Relaxed structures from a DFT study of these cases:
- an O vacancy with added N near the interface of amorphous Al2O3 on amorphous In3GaZn2O8
- an O vacancy near the interface of amorphous Al2O3 on amorphous In3GaZn2O8

They can include metastable forms and reference structures, such as a clean host or a free molecule. Learned potentials proposed many of the starting structures, and made any amorphous part.

A periodic cell (Al52Ga10In30NO157Zn20, charge +1), relaxed in HSE06:
270
Lattice="11 0 0 0 11 0 0 0 26.1985" pbc="T T T"
O 7.515 9.469 0.242
O 0.295 10.06 0.198
In 8.223 3.512 0.406
O 5.522 7.197 0.63
In 2.571 3.77 0.659
Zn 6.894 0.225 0.796
Zn 3.557 0.35 0.755
O 9.231 5.158 1.026
O 5.979 3.179 1.148
Ga 5.734 5.316 1.051
In 3.446 7.473 1.079
O 1.291 7.711 1.121
In 9.357 9.081 1.079
O 3.865 5.229 1.421
In 0.089 6.004 1.402
Zn 0.051 2.416 1.6
O 9.179 2.25 1.713
O 3.254 9.682 1.735
O 3.3 2.037 1.914
Zn 1.316 9.7 1.934
O 1.04 3.982 2.258
O 5.862 0.124 2.449
O 9.462 7.481 2.408
O 0.865 0.793 2.568
O 8.863 10.482 2.597
Zn 8.468 5.716 2.726
In 5.352 2.126 2.796
O 6.522 5.669 2.77
O 3.916 7.284 3.132
Zn 4.152 5.193 3.418
Ga 10.338 0.084 3.503
Ga 2.357 1.518 3.463
Zn 8.89 2.703 3.546
In 4.287 9.452 3.549
O 0.589 6.503 3.607
O 0.261 9.435 3.634
O 7.166 1.963 3.961
O 9.454 4.49 4.027
Ga 10.221 7.73 4.111
O 4.735 3.517 4.215
O 6.148 8.94 4.216
In 7.282 10.696 4.164
O 3.566 0.361 4.289
In 0.667 4.444 4.306
Zn 2.337 7.108 4.291
O 10.028 1.459 4.631
In 6.461 6.917 4.597
O 2.686 5.274 4.835
O 1.785 2.574 4.86
O 8.567 7.138 5.018
O 2.987 8.705 5.227
Zn 1.218 9.476 5.367
In 6.359 2.889 5.636
O 8.834 10.156 5.628
O 6.886 4.993 5.696
O 10.872 8.092 5.893
Zn 4.385 0.499 6.043
O 6.419 0.505 6.035
In 3.178 3.83 6.143
In 8.989 4.996 6.057
O 0.126 4.845 6.293
O 5.228 6.962 6.301
In 9.134 1.029 6.506
Zn 1.194 1.568 6.484
O 4.575 2.376 6.629
O 8.15 2.955 6.803
In 8.919 8.405 6.858
O 1.24 10.646 6.851
Zn 0.422 6.569 7.05
In 3.933 8.281 7.114
Zn 5.89 5.466 7.321
O 10.633 1.956 7.481
O 9.382 6.418 7.65
O 4.365 10.314 7.632
O 2.162 2.819 7.708
O 1.841 7.761 7.849
O 7.225 8.773 8.015
In 6.486 10.786 8.048
O 4.223 4.698 8.101
Ga 0.968 9.457 8.19
O 8.399 0.588 8.492
In 4.031 2.554 8.699
O 10.232 9.126 8.771
In 7.825 2.798 8.902
O 5.985 1.74 8.983
In 0.383 2.973 9.033
O 6.878 4.831 8.952
O 4.404 8.055 9.236
Zn 8.685 5.623 9.263
O 9.519 3.882 9.782
Zn 2.366 7.547 9.789
O 1.867 9.67 9.803
In 6.59 8.166 9.889
In 3.99 10.142 9.858
O 3.278 1.114 10.024
In 4.889 5.208 10.044
O 6.097 10.187 10.233
In 9.251 0.16 10.32
Ga 10.196 8.089 10.33
O 10.88 1.367 10.407
O 1.773 3.674 10.365
O 8.552 7.22 10.44
Zn 1.505 0.412 10.648
O 0.589 6.948 10.591
O 4.606 3.29 10.756
Zn 5.997 1.759 10.98
O 8.014 1.809 10.978
O 3.257 6.299 11.035
O 6.05 6.524 11.155
Ga 2.971 2.705 11.541
In 1.45 5.297 11.633
O 9.921 9.529 11.564
In 9.358 3.11 11.928
O 3.718 9.499 11.993
Zn 7.899 6.451 12.181
O 2.086 1.249 12.32
In 4.523 7.487 12.287
O 5.313 1.232 12.687
O 10.842 4.394 12.661
O 7.999 4.589 12.717
O 6.245 8.58 12.75
Zn 5.511 10.346 12.734
O 2.728 4.056 12.81
O 10.022 1.517 13.332
Ga 9.974 8.903 13.341
Ga 0.843 1.304 13.624
O 8.692 7.594 13.55
In 2.456 9.348 13.635
O 0.631 8.153 13.754
O 3.451 7.495 14.005
O 5.526 3.838 14.185
Al 7.256 4.187 14.234
Ga 5.852 1.958 14.256
Al 0.319 4.171 14.318
Zn 3.722 4.515 14.3
O 7.65 2.471 14.544
O 1.26 10.776 14.539
In 7.176 8.627 14.609
O 6.353 10.566 14.67
O 1.036 2.668 14.797
O 1.415 5.46 14.758
O 9.425 9.926 14.825
In 9.124 1.109 15.24
Al 0.797 7.071 15.15
O 7.42 5.49 15.471
N 10.087 4.408 15.701
O 3.183 9.44 15.661
O 4.059 5.784 15.857
O 5.692 7.638 15.899
Al 3.722 7.688 15.854
O 5.18 1.588 15.972
O 10.215 7.258 15.982
Al 9.055 5.91 16.211
Al 6.101 0.084 16.321
O 2.895 3.562 16.337
Al 9.758 8.982 16.345
Al 1.859 10.464 16.255
Al 5.772 5.831 16.409
O 2.004 7.146 16.402
Al 2.356 5.307 16.468
Al 1.181 2.56 16.597
O 8.071 8.5 16.648
O 0.243 4.317 16.745
O 7.789 0.412 16.793
O 10.349 1.916 16.828
O 2.084 1.082 16.857
O 0.301 9.707 16.922
Al 4.428 2.891 16.981
O 5.651 4.184 17.25
Al 9.612 3.476 17.413
O 5.483 9.822 17.369
Al 6.519 8.264 17.497
O 8.82 5.154 17.805
O 7.927 2.867 17.87
O 3.94 7.727 17.876
O 6.581 6.407 17.972
Al 7.153 4.444 18.192
O 2.586 10.207 18.195
O 2.302 5.306 18.271
Al 7.848 1.199 18.368
Al 4.091 9.385 18.354
O 4.136 2.045 18.477
O 1.358 2.643 18.607
Al 2.496 1.105 18.694
Al 0.817 9.62 18.658
Al 2.629 6.954 18.813
O 6.39 0.601 19.163
O 10.171 3.486 19.181
Al 1.064 4.384 19.214
O 1.276 8.003 19.159
O 6.752 8.555 19.254
O 10.12 9.125 19.252
O 9.272 0.876 19.368
O 0.798 0.254 19.475
Al 10.832 1.839 19.451
O 10.993 5.764 19.487
Al 7.141 6.83 19.719
O 7.382 4.762 19.928
Al 9.346 5.069 19.874
Al 10.605 7.464 19.907
Al 5.009 1.572 19.985
O 8.859 6.847 20.011
O 4.466 9.39 20.139
Al 6.307 10.007 20.309
Al 9.408 10.351 20.261
O 3.269 0.909 20.402
O 3.365 6.752 20.437
O 1.848 4.277 20.873
O 5.857 6.428 20.893
O 5.833 2.858 20.986
O 7.906 10.225 21.069
O 0.448 1.933 21.178
Al 4.734 7.79 21.244
Al 6.062 4.668 21.348
Al 0.927 0.222 21.429
O 5.494 0.399 21.382
O 2.025 9.834 21.522
Al 3.733 10.515 21.472
O 9.744 4.677 21.585
Al 2.894 5.531 21.608
O 0.045 7.487 21.623
O 10.377 10.446 21.698
O 6.075 8.828 21.947
Al 1.327 3.097 22.09
O 4.296 4.616 22.222
Al 6.445 1.702 22.317
Al 1.615 8.17 22.365
Al 10.999 5.785 22.477
O 3.538 8.213 22.551
O 8.107 2.314 22.685
O 1.779 6.303 22.726
Al 7.468 9.593 22.655
O 7.107 4.87 22.851
O 2.714 2.449 23.023
Al 8.758 4.132 22.96
O 0.542 4.051 23.292
O 3.908 10.914 23.281
O 0.968 0.465 23.381
O 8.907 8.923 23.443
Al 10.379 10.015 23.392
O 6.943 0.097 23.545
Al 4.094 3.435 23.532
O 5.524 2.403 23.699
O 9.724 5.903 23.736
O 0.679 8.838 23.841
Al 2.592 0.879 23.866
O 4.923 6.424 24.14
Al 4.067 7.898 24.192
Al 8.516 1.554 24.255
Al 6.482 5.774 24.256
Al 5.341 10.804 24.332
Al 9.17 7.402 24.393
O 9.783 0.334 24.529
O 9.288 3.371 24.589
O 7.477 7.145 24.82
O 5.309 9.099 24.79
Al 0.03 3.825 24.945
Al 0.471 0.591 25.339
O 3.971 3.393 25.315
O 2.744 8.051 25.327
O 2.286 0.6 25.532
O 7.418 1.79 25.642
Al 5.639 2.569 25.601
O 6.57 4.649 25.617
Al 0.945 8.414 25.604
O 5.138 0.752 25.823
O 0.388 2.305 25.835
O 10.19 7.78 25.772
Al 6.473 8.228 25.81
O 0.988 4.913 25.953

A periodic cell (Al52Ga10In30NO157Zn20, charge +1), relaxed in HSE06:
270
Lattice="11 0 0 0 11 0 0 0 26.1985" pbc="T T T"
O 7.524 9.48 0.238
O 0.299 10.068 0.206
In 8.214 3.53 0.416
O 5.512 7.205 0.614
In 2.574 3.765 0.666
Zn 6.916 0.235 0.806
Zn 3.57 0.346 0.766
O 9.241 5.168 1.021
Ga 5.73 5.327 1.048
O 5.987 3.187 1.141
In 3.442 7.478 1.089
O 1.29 7.72 1.128
In 9.364 9.09 1.078
O 3.863 5.233 1.418
In 0.096 6.009 1.417
Zn 0.045 2.421 1.614
O 9.174 2.258 1.711
O 3.253 9.679 1.741
O 3.292 2.037 1.917
Zn 1.316 9.712 1.947
O 1.042 3.982 2.267
O 5.853 0.131 2.437
O 9.461 7.49 2.402
O 0.858 0.797 2.569
O 8.853 10.496 2.585
Zn 8.468 5.728 2.721
In 5.351 2.131 2.782
O 6.526 5.679 2.754
O 3.904 7.276 3.142
Zn 4.129 5.186 3.42
Ga 10.324 0.088 3.501
Ga 2.344 1.529 3.473
Zn 8.876 2.71 3.545
O 0.575 6.503 3.61
O 0.249 9.441 3.637
In 4.264 9.445 3.567
O 7.159 1.962 3.955
O 9.443 4.496 4.021
Ga 10.209 7.736 4.111
O 4.73 3.515 4.192
O 6.136 8.934 4.196
In 7.26 10.699 4.157
O 3.525 0.344 4.291
In 0.652 4.438 4.312
Zn 2.319 7.105 4.298
O 10.033 1.474 4.62
In 6.439 6.912 4.586
O 2.67 5.271 4.836
O 1.771 2.577 4.878
O 8.549 7.142 5.003
O 2.956 8.698 5.236
Zn 1.195 9.487 5.377
In 6.324 2.889 5.621
O 8.818 10.169 5.607
O 6.864 4.997 5.682
O 10.848 8.099 5.896
Zn 4.339 0.501 6.042
O 6.36 0.492 6.005
In 8.965 4.992 6.051
In 3.136 3.862 6.189
O 0.106 4.849 6.291
O 5.197 6.958 6.284
In 9.145 1.043 6.488
Zn 1.171 1.583 6.515
O 4.534 2.384 6.613
O 8.124 2.951 6.765
In 8.889 8.407 6.836
O 1.197 10.65 6.866
Zn 0.385 6.57 7.057
In 3.899 8.26 7.122
Zn 5.867 5.47 7.311
O 10.61 1.981 7.511
O 9.352 6.422 7.642
O 4.329 10.297 7.623
O 2.134 2.827 7.737
O 1.799 7.751 7.867
O 7.197 8.763 7.991
In 6.45 10.769 8.013
O 4.185 4.706 8.08
Ga 0.943 9.454 8.205
O 8.363 0.571 8.425
In 4.015 2.542 8.69
O 10.199 9.146 8.796
O 5.963 1.718 8.947
In 7.793 2.782 8.86
O 6.835 4.824 8.93
In 0.367 3.002 9.083
O 4.381 8.025 9.229
Zn 8.649 5.602 9.251
O 9.451 3.85 9.738
Zn 2.299 7.503 9.811
O 1.841 9.652 9.817
In 3.962 10.118 9.846
In 6.568 8.142 9.864
O 3.263 1.094 10.001
In 4.832 5.211 10.037
In 9.262 0.099 10.207
O 6.071 10.163 10.222
Ga 10.168 8.065 10.341
O 10.854 1.346 10.395
O 1.768 3.735 10.396
O 8.52 7.202 10.422
Zn 1.49 0.412 10.642
O 0.545 6.923 10.64
O 4.601 3.272 10.719
Zn 5.968 1.729 10.945
O 7.979 1.716 10.926
O 3.224 6.297 11.056
O 6.028 6.509 11.144
Ga 2.953 2.723 11.519
O 9.863 9.529 11.528
In 1.426 5.318 11.817
In 9.277 2.977 11.892
O 3.733 9.513 11.988
Zn 7.889 6.438 12.173
O 2.086 1.254 12.3
In 4.51 7.489 12.267
O 10.823 4.069 12.537
O 5.365 1.213 12.689
O 8.004 4.576 12.716
Zn 5.555 10.332 12.67
O 2.826 4.025 12.823
O 6.246 8.56 12.753
Ga 9.945 8.97 13.307
O 10.029 1.421 13.365
O 8.706 7.609 13.525
Ga 0.86 1.347 13.615
In 2.49 9.413 13.642
O 0.631 8.347 13.731
O 1.091 5.658 14.037
O 3.466 7.524 13.993
O 5.571 3.796 14.238
Al 0.225 4.163 14.219
Al 7.29 4.173 14.24
Ga 5.913 1.911 14.264
Zn 3.776 4.455 14.32
O 7.705 2.462 14.555
In 7.183 8.615 14.601
O 1.347 10.866 14.574
O 6.384 10.564 14.685
O 1.063 2.736 14.774
O 9.412 9.932 14.835
Al 0.759 7.074 14.955
In 9.162 1.085 15.258
O 7.468 5.48 15.48
N 10.171 4.46 15.735
O 3.138 9.381 15.711
Al 3.696 7.64 15.82
O 4.095 5.752 15.861
O 10.246 7.283 15.92
O 5.705 7.621 15.909
O 5.227 1.566 15.99
Al 9.096 5.955 16.214
O 1.969 6.928 16.201
Al 6.143 0.063 16.343
Al 9.788 8.981 16.323
Al 1.871 10.487 16.272
O 2.948 3.559 16.35
Al 5.815 5.822 16.402
Al 1.219 2.587 16.567
Al 2.464 5.266 16.631
O 8.106 8.46 16.648
O 0.427 4.412 16.662
O 7.83 0.403 16.818
O 10.405 1.975 16.829
O 2.111 1.109 16.873
O 0.309 9.729 16.933
Al 4.491 2.869 16.987
O 5.687 4.181 17.259
Al 9.64 3.514 17.395
O 5.498 9.794 17.372
Al 6.555 8.252 17.495
O 8.855 5.185 17.808
O 7.968 2.887 17.86
O 3.854 7.706 17.853
O 6.596 6.401 17.983
Al 7.187 4.461 18.197
O 2.599 10.227 18.208
Al 4.085 9.365 18.332
Al 7.87 1.222 18.375
O 2.372 5.311 18.382
O 4.164 2.056 18.488
O 1.397 2.668 18.629
Al 2.52 1.126 18.704
Al 0.829 9.64 18.666
Al 2.648 6.964 18.924
O 6.408 0.611 19.151
O 10.216 3.52 19.157
O 1.288 8.015 19.155
Al 1.078 4.387 19.26
O 6.775 8.552 19.251
O 10.139 9.143 19.272
O 9.294 0.907 19.373
Al 10.86 1.86 19.441
O 0.811 0.273 19.479
O 0.019 5.787 19.489
Al 7.16 6.835 19.732
O 7.415 4.768 19.934
Al 9.372 5.089 19.882
Al 10.619 7.483 19.921
Al 5.029 1.573 19.994
O 8.878 6.86 20.027
O 4.479 9.377 20.128
Al 6.319 10.007 20.298
Al 9.425 10.379 20.265
O 3.286 0.916 20.41
O 3.381 6.769 20.515
O 1.845 4.305 20.924
O 5.871 6.426 20.896
O 5.86 2.856 20.992
O 7.918 10.24 21.059
O 0.456 1.955 21.178
Al 4.763 7.797 21.282
Al 0.938 0.241 21.431
O 5.51 0.393 21.374
Al 6.083 4.665 21.357
O 2.027 9.845 21.516
Al 3.743 10.509 21.471
O 9.776 4.681 21.587
O 0.08 7.49 21.631
Al 2.91 5.534 21.673
O 10.386 10.469 21.705
O 6.104 8.829 21.945
Al 1.325 3.102 22.117
O 4.317 4.606 22.237
Al 6.47 1.694 22.326
Al 1.633 8.192 22.386
Al 0.024 5.796 22.497
O 3.556 8.266 22.567
O 8.127 2.327 22.694
Al 7.487 9.61 22.651
O 1.8 6.326 22.779
O 7.125 4.881 22.855
O 2.719 2.455 23.035
Al 8.781 4.155 22.969
O 0.55 4.066 23.317
O 3.921 10.93 23.278
O 0.977 0.482 23.378
O 8.924 8.941 23.441
Al 10.394 10.039 23.399
O 6.948 0.106 23.536
Al 4.108 3.423 23.54
O 5.538 2.396 23.701
O 9.722 5.917 23.728
O 0.693 8.862 23.85
Al 2.601 0.881 23.871
O 4.935 6.451 24.099
Al 4.075 7.921 24.207
Al 8.546 1.588 24.269
Al 6.489 5.791 24.252
Al 5.351 10.82 24.333
Al 9.174 7.418 24.392
O 9.798 0.354 24.54
O 9.301 3.386 24.602
O 7.482 7.163 24.818
O 5.316 9.117 24.797
Al 0.04 3.835 24.97
O 3.981 3.393 25.319
O 2.748 8.059 25.336
Al 0.484 0.599 25.357
O 2.297 0.594 25.536
O 7.428 1.8 25.641
Al 5.647 2.567 25.604
O 6.569 4.67 25.615
Al 0.95 8.425 25.612
O 5.146 0.759 25.828
O 0.407 2.314 25.849
O 10.197 7.792 25.767
Al 6.479 8.242 25.813
O 1 4.925 25.968

A periodic cell (Al52Ga10In30NO157Zn20, net moment 1 μB), relaxed in HSE06:
270
Lattice="11 0 0 0 11 0 0 0 26.1985" pbc="T T T"
O 7.537 9.463 0.244
O 0.331 10.057 0.201
In 8.242 3.515 0.398
O 5.527 7.176 0.602
In 2.582 3.747 0.658
Zn 6.929 0.224 0.801
Zn 3.603 0.335 0.771
O 9.245 5.161 1.018
Ga 5.741 5.295 1.042
O 5.995 3.192 1.136
In 3.462 7.461 1.092
O 1.312 7.705 1.132
In 9.381 9.086 1.083
O 3.87 5.218 1.411
In 0.102 6.004 1.419
Zn 0.058 2.405 1.615
O 9.186 2.25 1.708
O 3.272 9.667 1.74
O 3.304 2.032 1.913
Zn 1.336 9.71 1.946
O 1.053 3.964 2.269
O 5.86 0.126 2.425
O 9.467 7.479 2.398
O 0.871 0.784 2.569
O 8.862 10.495 2.576
O 6.534 5.668 2.744
Zn 8.473 5.716 2.721
In 5.362 2.124 2.773
O 3.918 7.261 3.143
Zn 4.136 5.174 3.417
Ga 10.332 0.077 3.502
Ga 2.354 1.531 3.471
Zn 8.883 2.703 3.541
O 0.58 6.492 3.601
O 0.254 9.43 3.626
In 4.268 9.438 3.572
O 7.167 1.956 3.944
O 9.448 4.488 4.019
Ga 10.21 7.722 4.106
O 4.743 3.507 4.174
O 6.144 8.927 4.183
In 7.264 10.696 4.153
O 3.535 0.342 4.28
In 0.659 4.427 4.308
Zn 2.324 7.094 4.292
O 10.044 1.471 4.611
In 6.442 6.903 4.577
O 2.677 5.261 4.829
O 1.779 2.574 4.875
O 8.549 7.137 4.992
O 2.946 8.697 5.217
Zn 1.187 9.48 5.379
In 6.319 2.886 5.61
O 8.828 10.168 5.589
O 6.868 4.997 5.673
O 10.844 8.091 5.882
Zn 4.335 0.51 6.036
O 6.355 0.488 5.985
In 8.971 4.972 6.055
In 3.125 3.877 6.214
O 0.118 4.856 6.278
O 5.172 6.94 6.255
In 9.163 1.041 6.484
Zn 1.165 1.589 6.514
O 4.53 2.392 6.601
O 8.117 2.942 6.743
In 8.889 8.402 6.828
O 1.155 10.656 6.858
Zn 0.38 6.572 7.06
In 3.897 8.258 7.105
Zn 5.862 5.47 7.3
O 10.601 2.05 7.476
O 9.351 6.41 7.632
O 4.323 10.288 7.59
O 2.135 2.809 7.737
O 1.793 7.763 7.841
O 7.181 8.739 7.953
In 6.45 10.756 7.991
O 4.176 4.707 8.068
Ga 0.933 9.464 8.209
O 8.371 0.552 8.399
In 4.01 2.529 8.692
In 7.783 2.77 8.842
O 10.187 9.131 8.773
O 5.963 1.707 8.916
O 6.825 4.819 8.908
In 0.371 2.991 9.105
Zn 8.641 5.586 9.244
O 4.379 8.027 9.199
O 9.435 3.83 9.703
Zn 2.275 7.519 9.789
In 6.555 8.138 9.844
O 1.841 9.636 9.813
In 3.975 10.091 9.841
O 3.3 1.049 9.974
In 4.82 5.201 10.032
In 9.262 0.094 10.199
O 6.084 10.164 10.166
O 10.898 1.279 10.307
O 1.835 3.752 10.349
Ga 10.14 8.056 10.325
O 8.493 7.195 10.397
Zn 1.547 0.423 10.646
O 0.52 6.917 10.594
O 4.616 3.256 10.701
Zn 5.953 1.645 10.92
O 7.967 1.685 10.889
O 3.204 6.322 11.02
O 5.986 6.521 11.116
O 9.819 9.51 11.513
Ga 2.98 2.795 11.552
In 1.426 5.334 11.782
In 9.19 2.996 11.89
O 3.703 9.525 12.003
Zn 7.823 6.435 12.146
O 2.099 1.331 12.29
O 10.881 3.979 12.344
In 4.458 7.482 12.276
O 7.902 4.56 12.581
O 5.301 1.208 12.671
O 6.203 8.538 12.717
O 2.897 4.132 12.815
Zn 5.496 10.325 12.789
O 10.019 1.427 13.287
Ga 9.891 8.974 13.301
O 8.665 7.588 13.517
Ga 0.836 1.437 13.577
O 0.599 8.4 13.73
In 2.447 9.447 13.658
O 0.906 5.699 13.931
O 3.405 7.539 14.006
Al 0.026 4.213 14.064
Ga 5.845 2.025 14.194
O 5.639 3.869 14.243
Al 7.476 4.204 14.27
O 7.649 2.38 14.409
Zn 3.817 4.487 14.369
In 7.074 8.496 14.598
O 1.343 10.968 14.563
O 0.985 2.892 14.696
O 6.321 10.45 14.682
N 9.384 4.526 14.835
O 9.405 9.959 14.814
Al 0.716 7.083 14.921
In 9.102 1.099 15.175
O 7.199 5.743 15.316
O 3.023 9.38 15.734
O 10.183 7.285 15.841
O 5.217 1.567 15.93
O 4.021 5.773 15.914
Al 8.916 6.017 15.876
Al 3.603 7.634 15.856
O 5.578 7.698 15.97
O 1.884 6.865 16.195
Al 6.129 0.067 16.295
O 2.995 3.533 16.288
Al 9.744 8.983 16.29
Al 1.793 10.54 16.271
Al 5.737 5.868 16.395
Al 1.205 2.661 16.456
O 10.348 2.122 16.611
O 8.053 8.48 16.608
Al 2.36 5.198 16.71
O 7.809 0.422 16.785
O 1.998 1.162 16.899
O 0.256 9.745 16.944
Al 4.527 2.876 16.954
O 0.638 4.306 17.056
O 5.724 4.188 17.215
Al 9.766 3.573 17.446
O 8.864 5.137 17.424
O 5.476 9.86 17.405
Al 6.515 8.287 17.491
O 8.028 2.892 17.864
O 3.811 7.765 17.869
O 6.614 6.415 17.959
Al 7.256 4.474 18.093
O 2.563 10.284 18.221
Al 7.896 1.233 18.348
Al 4.055 9.42 18.339
O 4.186 2.05 18.455
O 2.522 5.321 18.462
Al 2.52 1.16 18.721
Al 0.807 9.642 18.68
O 1.406 2.588 18.867
Al 2.678 6.98 18.962
Al 1.086 4.386 19.095
O 6.448 0.625 19.166
O 10.175 3.509 19.215
O 1.298 8.02 19.165
O 6.791 8.556 19.245
O 10.13 9.111 19.285
O 9.317 0.904 19.362
O 0.004 5.768 19.444
O 0.755 0.218 19.591
Al 10.872 1.869 19.584
Al 7.187 6.825 19.687
O 7.488 4.78 19.853
Al 10.639 7.458 19.911
Al 5.056 1.573 19.967
Al 9.409 5.064 19.989
O 8.899 6.831 20.036
O 4.499 9.393 20.133
Al 6.349 10.021 20.282
Al 9.464 10.379 20.267
O 3.333 0.911 20.401
O 3.401 6.807 20.558
O 1.801 4.351 20.923
O 5.902 6.418 20.867
O 5.892 2.871 20.965
O 7.946 10.239 21.055
O 0.41 1.919 21.315
Al 6.105 4.669 21.325
Al 4.797 7.801 21.289
O 5.545 0.403 21.383
Al 0.923 0.204 21.489
Al 3.768 10.514 21.477
O 0.131 7.439 21.623
O 2.054 9.847 21.559
O 9.815 4.652 21.652
Al 2.915 5.529 21.661
O 10.377 10.424 21.753
O 6.135 8.826 21.951
Al 1.346 3.124 22.103
O 4.33 4.596 22.217
Al 6.483 1.713 22.3
Al 1.672 8.175 22.394
Al 0.088 5.775 22.539
O 3.596 8.29 22.581
Al 7.522 9.603 22.641
O 8.14 2.316 22.696
O 7.151 4.875 22.831
O 1.86 6.33 22.823
O 2.732 2.432 23.017
Al 8.792 4.121 22.996
O 0.615 4.071 23.349
O 3.954 10.936 23.287
O 0.993 0.423 23.444
Al 10.403 9.998 23.441
Al 4.116 3.413 23.52
O 8.93 8.909 23.464
O 7.003 0.102 23.556
O 5.557 2.399 23.686
O 9.775 5.904 23.765
Al 2.625 0.872 23.884
O 0.701 8.811 23.859
O 4.963 6.449 24.082
Al 6.506 5.773 24.238
Al 4.101 7.917 24.21
Al 8.516 1.512 24.255
Al 5.385 10.814 24.334
Al 9.197 7.393 24.414
O 9.8 0.324 24.564
O 9.32 3.367 24.606
O 7.505 7.125 24.836
O 5.347 9.11 24.802
Al 0.054 3.828 24.977
O 3.989 3.387 25.302
O 2.777 8.056 25.344
Al 0.509 0.59 25.354
O 2.328 0.612 25.556
O 7.437 1.791 25.645
Al 5.665 2.581 25.59
O 6.571 4.628 25.583
Al 0.975 8.406 25.621
O 5.168 0.761 25.821
O 10.213 7.785 25.789
Al 6.501 8.22 25.813
O 0.425 2.306 25.854
O 1.008 4.919 25.982
